Tetragonal Sn2SiPTe2 from first principles

This crystal was derived from Ti2SiAsTe2 (P-4m2; itself a constructed crystal) by replacing As by P, then replacing Ti by Sn.

Our DFT code relaxed the cell in r2SCAN+rVV10, with our DFT code's soft PAW datasets, plane waves to 500 eV, Gaussian smearing of 0.1 eV. A copy was also relaxed with rVV10 (Quantum ESPRESSO).

Computing times, on virtual CPUs of a shared AMD EPYC server
Method | k-points | One run
r2SCAN+rVV10 (our DFT code) | 11×11×4 | 67 s on 1 CPU
r2SCAN+rVV10 (VASP) | 11×11×4 | not given
rVV10 (Quantum ESPRESSO) | 11×11×4 | not given
MS1 (VASP) | 11×11×4 | not given
LAK (VASP) | 11×11×4 | not given
HSE06 (our DFT code) | 9×9×3 | 52 s on 4 CPUs
HSEsol (our DFT code) | 9×9×3 | 54 s on 4 CPUs
One run is the wall time to compute the 6-atom cell from scratch, at fixed geometry with those k-points, plus any analysis of its bands, orbitals and charges, which differs between methods.

A machine-learned potential finds that this structure, once disturbed, distorts and gains at least 72 meV per atom. The formation energy's elemental references include orthorhombic P. The density of states is a broadened average over interpolated bands, and can be 20% or more from the value at the Fermi level itself.

Formation energy (eV/atom): r2SCAN+rVV10 gives 0.167, rVV10 gives 0.170
Volume per atom (Å³): r2SCAN+rVV10 gives 24.85, rVV10 gives 26.61
Density of states at E_F (states/eV per atom): r2SCAN+rVV10 gives 0.49, rVV10 gives 0.55

It has no band gap in r2SCAN+rVV10. It has none in HSE06 or HSEsol either.

In r2SCAN+rVV10 it is unstable against its elements.

The crystal is tetragonal (P-4m2). Its primitive cell in extended XYZ format, in Å:
6
Lattice="3.7623 0 0 0 3.7623 0 0 0 10.5335" pbc="T T T"
Si 0 0 0
Sn 0 1.881 2.373
Sn 1.881 0 8.16
P 1.881 1.881 0
Te 0 1.881 6.729
Te 1.881 0 3.804